Relaxed crystal structures

Pb2ScSbO6 (Imm2), relaxed in r2SCAN:
{"group": "Imm2", "cell": {"a": 5.731, "b": 8.122, "c": 5.822}, "sites": [["Pb", "4d", 0, 0.2426, 0], ["Sc", "2a", 0, 0, 0.4602], ["Sb", "2b", 0, 0.5, 0.4446], ["O", "4c", 0.2434, 0, 0.1686], ["O", "4c", 0.2648, 0, 0.6899], ["O", "4d", 0, 0.256, 0.421]]}

BiCuOS (P4/nmm), relaxed in r2SCAN:
{"group": "P4/nmm", "origin": 2, "cell": {"a": 3.858, "c": 8.624}, "sites": [["Bi", "2c", 0.25, 0.25, 0.3525], ["Cu", "2a", 0.75, 0.25, 0], ["O", "2b", 0.75, 0.25, 0.5], ["S", "2c", 0.25, 0.25, 0.8353]]}
